Relaxed structures: Ge/MgS0.5Se0.5 on GaAs(110)

Each layer is strained to the substrate's lattice, and an alloy is one quasirandom cell.

A superlattice of the two layers (Ge64Mg32S16Se16), relaxed in r2SCAN:
128
Lattice="7.9917 0 0 0 11.302 0 0 0 32.7509" pbc="T T T"
Ge 1.995 4.332 0.911
Ge 5.997 4.335 0.926
Ge 1.991 10.004 0.908
Ge 6.002 10.008 0.899
Ge 0.004 0.102 1.103
Ge 3.993 0.088 1.096
Ge 0.003 5.731 1.11
Ge 3.994 5.707 1.151
Ge 3.997 1.682 2.974
Ge 7.991 1.684 2.985
Ge 1.995 3.09 3.009
Ge 5.997 3.095 3.022
Ge 3.998 7.339 2.983
Ge 7.991 7.34 2.97
Ge 1.998 8.751 3.003
Ge 5.995 8.757 2.997
Ge 0 0.241 4.976
Ge 3.996 0.247 4.971
Ge 2 4.49 5.009
Ge 5.993 4.491 5.022
Ge 0 5.902 4.967
Ge 3.997 5.906 4.98
Ge 2 10.134 5.015
Ge 5.993 10.134 5.012
Ge 0.001 1.667 6.974
Ge 3.996 1.669 6.97
Ge 1.998 3.083 7.009
Ge 5.995 3.08 7.017
Ge 0.001 7.317 6.971
Ge 3.995 7.317 6.982
Ge 1.999 8.73 7.016
Ge 5.994 8.728 7.01
Ge 0.001 0.258 8.978
Ge 3.996 0.256 8.97
Ge 1.997 4.49 9.013
Ge 5.995 4.49 9.017
Ge 0.001 5.905 8.97
Ge 3.996 5.902 8.978
Ge 1.998 10.146 9.014
Ge 5.995 10.147 9.004
Ge 3.998 1.659 10.971
Ge 7.991 1.658 10.984
Ge 1.998 3.069 11.014
Ge 5.994 3.074 11.02
Ge 3.998 7.315 10.97
Ge 7.991 7.316 10.966
Ge 1.999 8.726 11.015
Ge 5.994 8.73 11.003
Ge 0.001 0.266 12.993
Ge 3.996 0.273 12.981
Ge 1.999 4.515 13.002
Ge 5.993 4.512 13.015
Ge 0.003 5.923 12.969
Ge 3.994 5.927 12.976
Ge 2 10.16 13.015
Ge 5.992 10.159 13.002
Ge 5.996 8.539 14.845
Ge 1.995 2.921 14.874
Ge 5.998 2.905 14.882
Ge 1.996 8.562 14.886
Ge 0.009 1.522 15.087
Ge 3.988 1.528 15.073
Ge 0.002 7.162 15.068
Ge 3.993 7.163 15.079
S 1.987 4.027 17.022
S 6.003 4.027 17.006
Mg 3.993 5.435 17.013
Mg 0.001 5.459 17.02
S 1.983 9.695 17.022
Se 6.01 9.723 17.059
Mg 0.078 11.231 17.134
Mg 3.921 11.174 17.058
Mg 6.051 2.62 19.044
Mg 1.936 2.709 19.137
Mg 1.996 8.308 19.063
S 0.026 1.225 19.198
Se 3.966 1.214 19.206
Se 0.025 6.744 19.213
Se 3.97 6.749 19.184
Mg 5.995 8.233 19.151
Se 6.019 3.919 21.244
Se 1.972 9.66 21.231
Se 6.018 9.677 21.24
S 1.973 3.928 21.267
Mg 3.934 5.342 21.281
Mg 0.007 11.248 21.276
Mg 0.064 5.414 21.367
Mg 3.987 11.169 21.354
Mg 1.993 2.613 23.328
Mg 6.057 8.201 23.306
S 0.024 1.192 23.372
S 3.972 1.201 23.38
Mg 5.998 2.541 23.382
S 0.02 6.773 23.377
Se 3.973 6.772 23.365
Mg 1.931 8.27 23.367
S 1.974 3.947 25.371
S 6.016 3.95 25.363
Mg 3.993 5.295 25.423
Mg 0.001 5.368 25.365
S 1.975 9.67 25.357
Se 6.017 9.67 25.37
Mg 3.931 11.097 25.364
Mg 0.067 11.165 25.421
Mg 6.055 2.607 27.382
Mg 1.993 8.32 27.375
S 0.024 1.197 27.469
Se 3.969 1.19 27.492
Mg 1.932 2.688 27.457
Se 0.024 6.742 27.51
Se 3.973 6.752 27.502
Mg 5.999 8.253 27.465
Se 6.021 3.919 29.548
Se 1.97 9.685 29.51
Se 6.02 9.694 29.541
S 1.971 3.932 29.554
Mg 3.937 5.333 29.61
Mg 0.002 11.254 29.581
Mg 0.06 5.414 29.695
Mg 3.992 11.168 29.677
S 0.016 1.232 31.714
S 3.981 1.237 31.733
Mg 5.998 2.624 31.731
Mg 1.995 2.682 31.655
S 0.009 6.838 31.716
Se 3.988 6.863 31.677
Mg 6.069 8.335 31.677
Mg 1.923 8.355 31.668
